Relaxed point defects in Al4CO4 (Cmc21)

Each is one defect in a periodic cell, named by the atoms that it adds and removes. Nearby atoms may have rearranged, and its site needn't be the most stable one. Unless it was free, the lattice is the bulk crystal's, which may come from another functional.

One interstitial He atom (Al8C2HeO8), relaxed in r2SCAN with the lattice free:
19
Lattice="-2.935 -4.2772 0.0259 -2.935 4.2772 -0.0259 0 0.0546 -8.9266" pbc="T T T"
Al -4.227 1.11 -8.835
Al -1.634 1.11 -8.835
O -2.931 -0.147 -8.473
O -2.931 2.357 -8.424
C -2.931 -3.181 -7.858
Al -2.931 -1.398 -7.157
Al -2.931 3.629 -7.111
O -4.366 -1.005 -6.141
O -1.496 -1.005 -6.141
He -2.931 1.184 -6.146
Al -4.225 -0.999 -4.35
Al -1.637 -0.999 -4.35
O -2.931 -2.255 -3.95
O -2.931 0.234 -3.945
C -2.931 3.29 -3.433
Al -2.931 1.528 -2.688
Al -2.931 -3.502 -2.614
O -4.377 1.142 -1.691
O -1.484 1.142 -1.691
